Relaxed structures from a DFT study of an O vacancy in a stack of amorphous ZrO2 between TiN(001) electrodes

They can include metastable forms and reference structures, such as a clean host or a free molecule. Learned potentials proposed many of the starting structures, and made any amorphous part.

A periodic cell (N65O103Ti65Zr52), relaxed in r2SCAN:
285
Lattice="10.79 0 0 0 10.79 0 -0.0182 1.309 27.4217" pbc="T T T"
N 3.276 1.712 0.032
Ti 9.569 2.96 0.031
Ti 6.996 4.67 0.034
N 4.084 8.378 0.004
N 5.755 0.057 0.097
Ti 7.792 0.413 0.081
Ti 1.273 1.295 0.079
Ti 5.277 2.076 0.068
N 0.784 3.36 0.067
Ti 2.786 3.784 0.058
Ti 0.394 5.419 0.071
N 2.43 5.854 0.102
Ti 4.492 6.311 0.084
N 6.586 6.684 0.073
Ti 8.64 7.078 0.06
Ti 2.037 7.954 0.098
Ti 6.132 8.747 0.109
Ti 10.383 9.587 0.074
N 1.609 10.014 0.131
Ti 3.685 10.457 0.07
N 7.83 0.462 2.14
Ti 9.909 0.878 2.079
N 5.332 2.131 2.138
Ti 7.406 2.529 2.08
N 9.485 2.95 2.108
N 2.842 3.784 2.137
Ti 4.919 4.213 2.086
N 6.995 4.611 2.098
Ti 9.057 5.013 2.085
N 0.35 5.441 2.138
N 4.501 6.281 2.149
N 8.658 7.097 2.125
Ti 10.745 7.525 2.146
Ti 8.236 9.182 2.099
N 10.316 9.593 2.145
N 1.19 1.298 2.16
Ti 3.265 1.711 2.162
Ti 0.767 3.364 2.169
Ti 2.43 5.855 2.179
Ti 6.581 6.678 2.164
N 2.014 7.938 2.17
Ti 4.081 8.357 2.152
N 6.163 8.767 2.163
Ti 1.591 10.018 2.199
N 3.677 10.434 2.17
Ti 5.758 10.856 2.175
N 7.403 2.539 4.212
Ti 9.471 2.951 4.244
N 4.912 4.204 4.231
Ti 6.99 4.609 4.211
N 9.06 5.029 4.234
Ti 0.331 5.436 4.233
Ti 4.497 6.282 4.248
N 6.573 6.693 4.241
Ti 8.655 7.103 4.236
Ti 7.834 0.467 4.252
N 9.893 0.88 4.261
Ti 1.164 1.302 4.266
N 3.25 1.715 4.282
Ti 5.33 2.134 4.254
N 0.756 3.373 4.277
Ti 2.84 3.783 4.264
N 2.419 5.866 4.26
N 10.721 7.523 4.251
Ti 2.014 7.943 4.262
N 4.083 8.36 4.271
Ti 6.159 8.778 4.26
N 8.238 9.181 4.251
Ti 10.297 9.603 4.265
N 1.592 10.014 4.284
Ti 3.669 10.435 4.294
N 5.747 10.844 4.273
Ti 7.391 2.536 6.332
N 6.977 4.617 6.315
Ti 2.404 5.878 6.343
Ti 6.575 6.707 6.317
N 8.645 7.11 6.347
Ti 10.713 7.541 6.343
N 7.816 0.463 6.373
Ti 9.891 0.874 6.446
N 1.164 1.301 6.375
Ti 3.23 1.715 6.425
N 5.319 2.131 6.363
N 9.465 2.958 6.353
Ti 0.756 3.384 6.391
N 2.822 3.804 6.351
Ti 4.894 4.214 6.38
Ti 9.046 5.041 6.38
N 0.333 5.448 6.366
N 4.49 6.296 6.35
N 2.005 7.949 6.406
Ti 4.092 8.363 6.389
N 6.154 8.776 6.377
Ti 8.223 9.166 6.39
N 10.303 9.597 6.389
Ti 1.584 10.019 6.378
N 3.663 10.43 6.393
Ti 5.746 10.851 6.375
Ti 7.8 0.454 8.437
Ti 1.099 1.282 8.437
Ti 5.401 2.106 8.414
N 7.381 2.532 8.433
Ti 9.386 2.965 8.416
Ti 2.798 3.892 8.387
Ti 6.968 4.635 8.389
Ti 0.325 5.518 8.423
Ti 4.478 6.391 8.427
N 6.569 6.712 8.394
Ti 8.625 7.107 8.413
Ti 6.167 8.766 8.449
Ti 3.657 10.358 8.438
N 3.22 1.712 8.514
N 0.75 3.408 8.533
N 4.88 4.229 8.46
N 9.03 5.042 8.533
N 2.403 5.895 8.459
N 10.731 7.517 8.469
Ti 2.003 7.929 8.521
N 4.086 8.381 8.546
Ti 10.336 9.53 8.466
N 1.576 10.024 8.507
N 9.855 0.872 8.631
N 8.227 9.146 8.571
N 5.744 10.86 8.556
O 6.87 4.578 10.4
O 9.536 3.011 10.469
O 2.854 3.717 10.54
O 4.533 6.419 10.519
O 8.744 7.015 10.475
O 1.037 1.578 10.623
Zr 3.102 1.586 10.64
O 5.149 2.152 10.561
Zr 4.885 4.434 10.625
O 2.201 8.025 10.642
O 6.149 8.896 10.587
O 10.181 9.543 10.607
O 3.863 10.454 10.7
O 7.855 10.999 10.667
Zr 0.788 3.771 10.817
Zr 9.843 0.933 10.884
Zr 8.768 5.026 10.872
Zr 8.139 8.762 11.172
Zr 5.894 11.104 11.249
Zr 4.206 8.305 11.362
Zr 0.829 8.715 11.89
O 10.404 4.776 12.145
O 4.966 4.391 12.641
O 0.682 10.633 12.698
O 3.215 1.752 12.812
O 9.344 1.758 12.766
O 7.765 4.592 12.837
O 5.412 9.814 12.795
O 10.64 7.348 12.936
O 7.561 7.361 12.862
O 8.87 9.652 12.923
O 6.342 1.349 12.981
O 4.722 7.249 13.046
O 2.713 8.938 13.024
O 1.953 4.304 13.24
Zr 6.184 5.859 13.609
Zr 7.611 2.789 13.69
Zr 2.483 10.934 13.847
Zr 0.373 5.407 13.902
Zr 3.646 3.535 13.954
Zr 8.949 7.954 14.246
Zr 9.953 11.161 14.17
Zr 6.163 10.51 14.555
Zr 3.48 7.59 14.713
O 7.979 0.83 14.793
O 1.053 1.294 14.824
O 6.014 3.567 14.84
O 4.271 5.596 14.821
O 1.613 6.712 14.832
O 10.358 9.326 15.033
O 4.231 11.293 15.008
O 9.495 6.114 15.104
O 7.529 8.915 15.343
O 8.66 3.219 15.443
O 6.652 6.231 15.545
O 4.972 8.848 15.548
O 2.308 9.586 15.524
O 0.494 4.368 15.788
O 3.537 3.373 15.945
Zr 5.209 4.601 16.425
O 9.987 11.511 16.41
Zr 8.139 1.61 16.73
Zr 0.674 2.419 16.686
O 6.411 11.156 16.712
Zr 8.988 4.934 16.768
O 3.196 7.095 16.75
Zr 0.585 9.789 16.764
Zr 3.856 10.279 16.789
Zr 1.26 6.234 16.872
Zr 6.642 7.973 16.951
O 0.059 7.8 17.19
O 7.127 4.196 17.472
O 1.722 11.588 17.492
O 8.213 6.69 17.725
O 9.676 2.863 17.8
O 5.438 6.49 17.987
O 10.516 5.365 18.084
O 5.121 9.106 18.065
O 2.408 9.222 18.099
O 4.333 0.872 18.163
O 1.632 3.397 18.192
O 4.679 3.976 18.369
O 7.72 9.105 18.356
O 7.837 1.242 18.746
O 10.596 9.737 18.682
Zr 3.363 2.539 18.847
O 2.076 6.312 18.785
Zr 3.731 7.606 18.757
Zr 9.352 8.06 18.93
Zr 6.171 10.851 18.943
Zr 6.422 5.155 19.274
Zr 1.58 10.186 19.727
Zr 9.227 2.381 19.837
Zr 0.875 5.106 19.864
O 7.994 4.024 20.134
O 5.239 1.667 20.318
O 2.533 1.113 20.404
O 10.037 6.472 20.4
O 3.552 9.387 20.432
O 2.514 3.676 20.509
O 7.298 6.593 20.544
O 4.055 6.681 20.54
O 10.693 11.745 20.526
O 6.176 9.943 20.714
O 5.481 4.356 20.838
O 10.52 3.679 20.89
O 9.13 8.983 20.883
O 1.231 8.736 21.005
O 8.137 1.608 21.403
O 1.694 6.042 21.563
Zr 3.675 4.873 21.704
Zr 8.68 5.324 21.68
Zr 4.215 11.128 21.691
Zr 1.287 2.276 21.838
Zr 6.986 8.385 21.821
Zr 6.311 2.694 21.871
Zr 3.182 7.994 22.041
Zr 9.388 10.806 21.997
Zr 10.567 7.721 22.138
O 5.318 7.941 22.549
O 5.587 1.174 22.874
O 2.833 1.505 22.877
O 8.341 7.039 22.871
O 4.606 3.653 23.031
O 7.601 4.024 22.979
O 10.51 1.661 23.076
O 1.933 3.87 23.074
O 10.302 5.64 23.117
O 10.546 9.628 23.102
O 3.571 9.723 23.101
O 7.835 9.977 23.081
O 3.564 6.19 23.3
O 1.506 7.752 23.429
Zr 1.52 5.722 23.921
Zr 3.319 2.761 24.565
Zr 9.116 6.425 24.784
Zr 0.216 8.848 24.951
Zr 10.243 2.135 25.087
Zr 7.299 3.665 25.133
Zr 4.794 5.803 25.079
Zr 4.035 9.756 25.097
Zr 7.965 10.355 25.12
O 7.995 1.703 25.179
O 6.943 5.784 25.216
O 9.375 4.153 25.291
O 1.345 2.585 25.399
O 5.245 3.54 25.415
O 2.876 4.913 25.364
O 4.448 7.694 25.449
O 8.833 8.436 25.378
O 10.161 10.859 25.416
O 3.726 11.771 25.447
O 0.335 6.672 25.451
O 2.087 9.342 25.536
O 6.063 10.037 25.454
N 9.925 2.175 27.345
N 7.384 3.818 27.331
N 4.886 5.55 27.316
N 9.051 6.321 27.309
N 10.75 8.826 27.39
N 8.204 10.464 27.386

A periodic cell (N65O103Ti65Zr52, net moment 0.7 μB), relaxed in HSE06:
285
Lattice="10.79 0 0 0 10.79 0 -0.0182 1.309 27.4217" pbc="T T T"
N 4.087 8.38 0.008
N 5.756 0.065 0.104
Ti 7.787 0.456 0.116
Ti 1.298 1.282 0.118
N 3.276 1.724 0.056
Ti 5.252 2.049 0.075
Ti 9.571 3.027 0.053
N 0.793 3.365 0.091
Ti 2.748 3.809 0.055
Ti 7.031 4.637 0.053
Ti 0.37 5.44 0.087
N 2.442 5.842 0.138
Ti 4.513 6.323 0.111
N 6.591 6.677 0.103
Ti 8.641 7.02 0.087
Ti 2.056 7.964 0.122
Ti 6.104 8.784 0.137
Ti 10.413 9.55 0.105
Ti 3.692 10.447 0.078
N 1.604 10.011 0.15
Ti 9.044 5.011 2.046
Ti 9.909 0.845 2.074
N 5.341 2.126 2.134
Ti 7.398 2.505 2.092
N 9.489 2.94 2.115
N 2.846 3.781 2.13
Ti 4.922 4.236 2.087
N 6.999 4.606 2.114
N 0.354 5.436 2.147
N 8.662 7.099 2.133
Ti 4.084 8.323 2.126
Ti 8.247 9.195 2.115
N 7.83 0.46 2.157
N 1.195 1.297 2.163
Ti 3.277 1.738 2.177
Ti 0.789 3.336 2.208
Ti 2.454 5.833 2.207
N 4.508 6.283 2.171
Ti 6.573 6.684 2.194
Ti 10.752 7.557 2.158
N 2.015 7.932 2.187
N 6.167 8.768 2.176
N 10.324 9.594 2.156
Ti 1.579 10.04 2.232
N 3.68 10.432 2.173
Ti 5.777 10.843 2.194
Ti 7.848 0.49 4.219
Ti 1.159 1.303 4.236
N 7.405 2.533 4.212
N 4.916 4.199 4.233
Ti 7.01 4.585 4.229
N 9.062 5.028 4.241
Ti 0.315 5.434 4.236
N 6.58 6.685 4.244
Ti 8.652 7.062 4.235
N 8.246 9.174 4.245
N 9.902 0.873 4.262
N 3.255 1.714 4.28
Ti 5.346 2.103 4.266
Ti 9.467 2.969 4.253
N 0.764 3.376 4.276
Ti 2.846 3.811 4.296
N 2.421 5.859 4.256
Ti 4.509 6.311 4.257
N 10.723 7.513 4.265
Ti 2.048 7.92 4.272
N 4.091 8.347 4.278
Ti 6.137 8.79 4.267
Ti 10.311 9.586 4.259
N 1.596 10.002 4.289
Ti 3.676 10.384 4.31
N 5.757 10.838 4.274
Ti 7.397 2.561 6.314
Ti 0.768 3.364 6.346
N 6.988 4.604 6.316
Ti 2.397 5.86 6.321
Ti 6.602 6.677 6.298
N 8.646 7.1 6.345
Ti 10.69 7.541 6.347
N 7.825 0.458 6.368
N 1.169 1.292 6.355
Ti 3.229 1.7 6.406
N 5.33 2.12 6.356
N 9.475 2.957 6.356
N 2.825 3.794 6.367
Ti 4.907 4.175 6.377
Ti 9.053 5.073 6.407
N 0.337 5.44 6.37
N 4.497 6.281 6.363
N 2.009 7.94 6.405
Ti 4.114 8.372 6.433
N 6.158 8.77 6.372
Ti 8.225 9.119 6.358
N 10.31 9.586 6.378
Ti 1.596 10.018 6.353
N 3.671 10.418 6.372
Ti 5.742 10.864 6.359
Ti 9.923 0.849 6.473
Ti 7.823 0.447 8.408
Ti 1.068 1.293 8.419
N 3.243 1.685 8.444
Ti 5.449 2.094 8.385
N 7.391 2.514 8.428
Ti 9.393 2.955 8.416
Ti 2.799 3.919 8.375
Ti 6.975 4.604 8.381
Ti 0.32 5.506 8.443
Ti 4.487 6.379 8.424
N 6.573 6.703 8.379
Ti 8.604 7.101 8.417
Ti 6.182 8.753 8.433
Ti 10.332 9.527 8.432
Ti 3.664 10.286 8.404
N 0.77 3.399 8.505
N 4.886 4.209 8.504
N 2.406 5.87 8.454
N 10.721 7.502 8.466
Ti 2.023 7.889 8.503
N 8.238 9.15 8.476
N 1.576 10.019 8.491
N 5.767 10.838 8.545
N 9.85 0.847 8.599
N 9.037 5.043 8.552
N 4.105 8.339 8.594
O 2.892 3.638 10.437
O 6.892 4.538 10.379
Zr 3.1 1.522 10.522
O 9.554 3 10.469
O 4.532 6.322 10.523
O 8.586 7.028 10.494
O 1.051 1.567 10.609
O 5.155 2.111 10.557
O 2.195 7.978 10.604
O 6.191 8.848 10.599
O 3.912 10.387 10.636
Zr 4.918 4.367 10.714
O 10.101 9.51 10.664
O 7.863 10.945 10.693
Zr 9.872 0.883 10.801
Zr 8.787 5.053 10.875
Zr 0.809 3.724 10.992
Zr 5.906 11.038 11.176
Zr 4.173 8.224 11.269
Zr 8.149 8.736 11.396
Zr 0.798 8.666 11.88
O 10.131 4.46 12.452
O 3.301 1.54 12.643
O 9.491 1.578 12.695
O 1.841 4.128 12.732
O 10.198 7.613 12.749
O 0.652 10.51 12.68
O 5.076 4.255 12.812
O 7.696 4.785 12.787
O 5.605 9.904 12.809
O 4.72 7.215 13.003
O 7.509 7.494 13.009
O 2.739 8.874 12.972
O 6.313 1.525 13.05
O 8.482 9.836 13.288
Zr 8.621 3.186 13.625
Zr 4.769 2.462 13.746
Zr 6.259 5.99 13.67
Zr 2.426 10.852 13.8
Zr 0.696 4.823 14.081
Zr 9.949 11.121 14.308
Zr 9.008 7.82 14.442
Zr 6.635 10.398 14.471
O 1.721 6.577 14.627
Zr 3.487 7.634 14.688
O 1.095 1.114 14.79
O 10.263 3.211 14.791
O 4.126 0.718 14.886
O 8.086 1.28 14.916
O 10.49 9.259 15.003
O 4.721 5.887 15.108
O 7.793 3.863 15.332
O 9.958 6.072 15.322
O 7.351 6.535 15.472
O 5.145 8.889 15.477
O 2.472 9.558 15.514
O 5.369 3.022 15.638
O 7.779 9.063 15.587
O 1.376 4.304 15.997
O 10.14 11.417 16.441
O 6.186 11.172 16.474
Zr 7.264 2.213 16.604
Zr 0.355 2.463 16.598
Zr 4.055 10.437 16.649
Zr 4.922 4.705 16.705
Zr 8.711 5.156 16.736
O 3.075 7.159 16.713
Zr 1.121 6.305 16.75
Zr 0.652 9.853 16.768
Zr 6.668 8.09 16.983
O 10.721 7.925 17.252
O 1.85 1.068 17.366
O 9.172 3.047 17.408
O 6.718 4.263 17.608
O 3.63 3.869 17.866
O 10.435 5.35 17.923
O 5.318 6.479 17.99
O 8.036 6.678 18.005
O 5.115 9.13 18.045
O 2.411 9.358 18.122
O 4.306 0.899 18.202
O 7.734 9.184 18.35
O 7.538 1.49 18.56
O 0.768 3.022 18.581
Zr 2.813 2.305 18.745
O 1.947 6.318 18.708
Zr 3.602 7.65 18.682
O 10.648 9.847 18.718
Zr 9.372 8.201 18.974
Zr 6.119 10.866 19.044
Zr 6.504 5.445 19.417
Zr 9.174 2.461 19.631
Zr 0.742 5.082 19.762
Zr 1.558 10.121 19.82
O 8.015 4.157 20.04
O 5.235 1.51 20.404
O 2.338 3.654 20.428
O 10.007 6.497 20.379
O 10.604 1.036 20.55
O 2.413 1.09 20.473
O 5.339 4.307 20.549
O 4.007 6.735 20.472
O 3.566 9.483 20.53
O 7.305 6.651 20.739
O 6.337 9.87 20.702
O 9.166 9.032 20.903
O 10.339 3.769 20.974
O 1.282 8.607 20.964
O 8.107 1.667 21.194
O 1.671 5.958 21.522
Zr 3.569 4.869 21.571
Zr 8.767 5.267 21.724
Zr 1.158 2.342 21.839
Zr 6.21 2.703 21.795
Zr 4.102 11.191 21.808
Zr 7.038 8.441 21.949
Zr 9.368 10.934 22.01
Zr 10.567 7.74 22.149
Zr 3.256 8.002 22.066
O 5.335 7.963 22.565
O 4.523 3.62 22.849
O 5.544 1.247 22.916
O 2.707 1.512 22.902
O 7.548 4.001 22.928
O 8.416 7.045 22.911
O 10.58 9.665 23.046
O 10.418 1.698 23.105
O 1.89 3.867 23.079
O 7.87 10.061 23.136
O 10.332 5.643 23.155
O 3.588 6.142 23.241
O 3.592 9.726 23.166
O 1.541 7.754 23.394
Zr 1.546 5.744 23.89
Zr 3.292 2.766 24.527
Zr 9.169 6.467 24.802
Zr 0.224 8.879 24.914
Zr 7.295 3.68 25.108
Zr 4.796 5.819 25.122
O 7.996 1.722 25.227
Zr 10.24 2.151 25.169
O 6.938 5.77 25.217
Zr 4.034 9.758 25.165
Zr 7.978 10.383 25.194
O 9.353 4.149 25.301
O 1.349 2.589 25.42
O 5.234 3.56 25.354
O 2.877 4.932 25.364
O 8.858 8.467 25.396
O 10.168 10.871 25.441
O 0.379 6.708 25.462
O 4.446 7.698 25.458
O 6.076 10.042 25.484
O 3.706 11.795 25.46
O 2.086 9.323 25.562
N 7.373 3.829 27.331
N 4.878 5.547 27.33
N 9.06 6.331 27.279
N 9.933 2.177 27.364
N 10.753 8.831 27.414
N 8.204 10.468 27.418

A periodic cell (N65O103Ti65Zr52, net moment 0.3 μB), relaxed in HSE06:
285
Lattice="10.79 0 0 0 10.79 0 -0.0182 1.309 27.4217" pbc="T T T"
N 10.766 7.509 -0.001
N 4.085 8.361 0.012
N 8.217 9.146 0
N 5.755 0.052 0.116
Ti 7.792 0.442 0.125
Ti 1.29 1.271 0.117
N 3.276 1.71 0.065
Ti 5.252 2.041 0.074
Ti 9.564 3.004 0.054
N 0.791 3.351 0.095
Ti 2.755 3.797 0.055
Ti 7.026 4.614 0.057
Ti 0.359 5.418 0.087
N 2.437 5.825 0.14
Ti 4.521 6.302 0.111
N 6.589 6.663 0.108
Ti 8.634 7.014 0.091
Ti 2.055 7.943 0.123
Ti 6.102 8.768 0.139
Ti 10.411 9.542 0.101
Ti 3.689 10.433 0.079
N 1.602 9.996 0.157
Ti 9.912 0.839 2.08
N 5.344 2.113 2.138
Ti 7.4 2.494 2.108
N 9.491 2.929 2.12
N 2.849 3.769 2.134
Ti 4.919 4.216 2.105
N 7 4.593 2.116
Ti 9.054 4.996 2.065
N 8.664 7.084 2.133
Ti 4.084 8.314 2.133
Ti 8.251 9.183 2.128
N 7.834 0.449 2.159
N 1.198 1.285 2.169
Ti 3.279 1.725 2.187
Ti 0.796 3.33 2.21
N 0.357 5.424 2.151
Ti 2.451 5.819 2.208
N 4.511 6.269 2.17
Ti 6.579 6.671 2.197
Ti 10.755 7.538 2.165
N 2.018 7.92 2.189
N 6.17 8.756 2.179
N 10.327 9.581 2.156
Ti 1.581 10.024 2.235
N 3.681 10.42 2.178
Ti 5.779 10.833 2.2
Ti 7.863 0.48 4.216
N 7.414 2.522 4.221
N 4.926 4.188 4.239
Ti 7.022 4.574 4.23
N 9.071 5.018 4.248
Ti 0.32 5.422 4.245
N 6.588 6.675 4.249
Ti 8.653 7.052 4.229
N 9.91 0.861 4.269
Ti 1.165 1.291 4.25
N 3.266 1.704 4.284
Ti 5.357 2.094 4.279
Ti 9.476 2.955 4.261
N 0.773 3.365 4.28
Ti 2.855 3.8 4.297
N 2.431 5.85 4.26
Ti 4.524 6.304 4.26
N 10.731 7.502 4.268
Ti 2.061 7.913 4.27
N 4.1 8.338 4.282
Ti 6.144 8.779 4.274
N 8.255 9.164 4.251
Ti 10.326 9.577 4.273
N 1.605 9.992 4.292
Ti 3.679 10.371 4.314
N 5.767 10.828 4.278
Ti 7.409 2.547 6.32
N 7.003 4.594 6.324
Ti 2.411 5.853 6.326
Ti 6.617 6.672 6.304
Ti 10.704 7.529 6.346
N 7.841 0.45 6.379
N 1.185 1.283 6.362
Ti 3.248 1.695 6.405
N 5.346 2.112 6.367
N 9.491 2.947 6.369
Ti 0.789 3.358 6.353
N 2.842 3.788 6.368
Ti 4.918 4.17 6.376
Ti 9.071 5.054 6.405
N 0.352 5.431 6.373
N 4.513 6.273 6.366
N 8.661 7.09 6.354
N 2.024 7.931 6.409
Ti 4.128 8.361 6.431
N 6.173 8.761 6.378
Ti 8.242 9.12 6.356
N 10.325 9.579 6.388
Ti 1.608 10.005 6.358
N 3.687 10.411 6.377
Ti 5.766 10.853 6.363
Ti 9.933 0.846 6.476
Ti 7.855 0.448 8.434
Ti 1.084 1.285 8.418
N 3.264 1.676 8.445
Ti 5.468 2.081 8.393
N 7.411 2.506 8.438
Ti 9.412 2.947 8.435
Ti 2.828 3.911 8.377
Ti 6.998 4.597 8.392
Ti 0.334 5.5 8.442
Ti 4.508 6.376 8.431
N 6.595 6.696 8.381
Ti 8.616 7.088 8.431
Ti 6.202 8.76 8.442
Ti 10.352 9.511 8.439
Ti 3.683 10.282 8.406
N 0.792 3.396 8.507
N 4.909 4.204 8.505
N 2.426 5.863 8.455
N 10.739 7.497 8.468
Ti 2.047 7.886 8.52
N 8.258 9.139 8.477
N 1.596 10.013 8.495
N 5.79 10.833 8.528
N 9.876 0.841 8.63
N 9.057 5.036 8.554
N 4.127 8.338 8.589
O 2.927 3.631 10.42
O 6.914 4.544 10.386
Zr 3.133 1.516 10.532
O 9.587 2.993 10.487
O 4.555 6.329 10.514
O 8.609 7.005 10.483
O 1.08 1.578 10.597
O 5.178 2.111 10.569
O 2.222 7.985 10.599
O 6.227 8.853 10.603
O 10.127 9.502 10.64
O 3.956 10.397 10.632
Zr 4.938 4.38 10.738
O 7.896 10.963 10.707
Zr 9.928 0.857 10.879
Zr 8.81 5.034 10.903
Zr 0.847 3.738 10.975
Zr 4.218 8.246 11.287
Zr 5.941 11.054 11.252
Zr 8.184 8.718 11.402
Zr 0.824 8.666 11.881
O 10.208 4.473 12.475
O 3.249 1.551 12.637
O 0.634 10.534 12.628
O 9.57 1.618 12.744
O 1.919 4.238 12.66
O 10.185 7.641 12.715
O 5.121 4.268 12.803
O 7.757 4.748 12.803
O 5.573 9.856 12.82
O 4.75 7.213 12.99
O 7.532 7.48 12.99
O 2.76 8.91 12.952
O 6.261 1.447 13.094
O 8.492 9.855 13.262
Zr 8.769 3.241 13.695
Zr 6.314 5.977 13.7
Zr 4.702 2.502 13.784
Zr 2.403 10.862 13.801
Zr 0.824 4.895 14.063
Zr 9.9 11.088 14.348
Zr 9.021 7.824 14.453
Zr 6.62 10.439 14.477
O 1.781 6.65 14.56
Zr 3.566 7.683 14.666
O 1.051 1.064 14.833
O 4.038 0.763 14.899
O 8.133 1.347 14.93
O 10.427 3.348 14.904
O 10.52 9.254 14.999
O 4.829 5.98 15.118
O 10.077 6.111 15.3
O 7.875 3.882 15.351
O 7.476 6.565 15.432
O 5.148 8.921 15.481
O 2.487 9.526 15.508
O 5.365 3.098 15.641
O 7.795 9.106 15.575
O 1.774 4.406 15.97
Zr 3.921 4.532 16.187
O 6.147 11.252 16.385
O 10.139 11.399 16.491
Zr 7.178 2.327 16.615
Zr 4.051 10.457 16.646
Zr 0.365 2.408 16.66
Zr 1.077 6.412 16.741
O 3.123 6.979 16.68
Zr 8.706 5.181 16.755
Zr 0.69 9.891 16.764
Zr 6.684 8.106 17.015
O 10.708 7.977 17.251
O 1.857 0.99 17.435
O 9.277 2.952 17.502
O 7.008 4.284 17.677
O 10.48 5.334 17.856
O 3.896 3.801 18.008
O 8.118 6.779 17.954
O 5.135 9.199 18.029
O 5.405 6.668 18.073
O 2.457 9.279 18.079
O 4.309 0.874 18.219
O 7.717 9.254 18.381
O 1.026 3.161 18.463
O 7.428 1.523 18.563
O 1.928 6.354 18.697
Zr 3.663 7.594 18.654
O 10.695 9.851 18.742
Zr 2.908 2.32 18.826
Zr 9.361 8.245 18.967
Zr 6.083 10.855 19.077
Zr 6.384 5.335 19.282
Zr 9.025 2.425 19.67
Zr 0.756 5.075 19.729
Zr 1.643 10.087 19.771
O 7.844 4.026 20.218
O 9.983 6.501 20.342
O 5.123 1.555 20.419
O 2.338 1.074 20.509
O 10.481 1.115 20.539
O 2.325 3.644 20.488
O 3.943 6.734 20.487
O 3.572 9.492 20.537
O 5.254 4.302 20.57
O 7.257 6.567 20.669
O 6.272 9.893 20.756
O 10.302 3.787 20.887
O 9.132 9.032 20.903
O 1.271 8.635 20.987
O 7.981 1.578 21.235
O 1.631 5.968 21.529
Zr 3.536 4.887 21.6
Zr 8.703 5.286 21.657
Zr 1.103 2.346 21.833
Zr 6.186 2.755 21.776
Zr 4.088 11.213 21.84
Zr 6.984 8.375 21.893
Zr 9.318 10.902 21.992
Zr 10.543 7.731 22.136
Zr 3.2 8.008 22.051
O 5.305 7.912 22.559
O 5.499 1.308 22.933
O 2.68 1.534 22.913
O 4.512 3.708 22.931
O 8.373 7.042 22.881
O 7.52 3.998 22.977
O 10.38 1.694 23.11
O 1.835 3.864 23.102
O 10.293 5.649 23.135
O 10.533 9.656 23.055
O 7.828 10.022 23.137
O 3.587 9.714 23.179
O 3.527 6.175 23.265
O 1.492 7.759 23.4
Zr 1.502 5.739 23.893
Zr 3.275 2.758 24.528
Zr 9.137 6.455 24.769
Zr 0.203 8.863 24.908
Zr 7.283 3.662 25.075
Zr 4.773 5.795 25.069
O 7.987 1.706 25.24
Zr 10.226 2.137 25.16
O 6.922 5.754 25.226
Zr 4.022 9.74 25.167
Zr 7.962 10.362 25.161
O 9.341 4.135 25.312
O 1.336 2.569 25.436
O 5.234 3.547 25.395
O 2.868 4.917 25.368
O 8.842 8.451 25.403
O 10.154 10.857 25.449
O 0.344 6.691 25.46
O 4.455 7.669 25.474
O 6.068 10.03 25.499
O 3.699 11.775 25.468
O 2.076 9.3 25.567
N 7.372 3.811 27.345
N 4.875 5.534 27.334
N 9.052 6.317 27.296
N 9.93 2.16 27.371
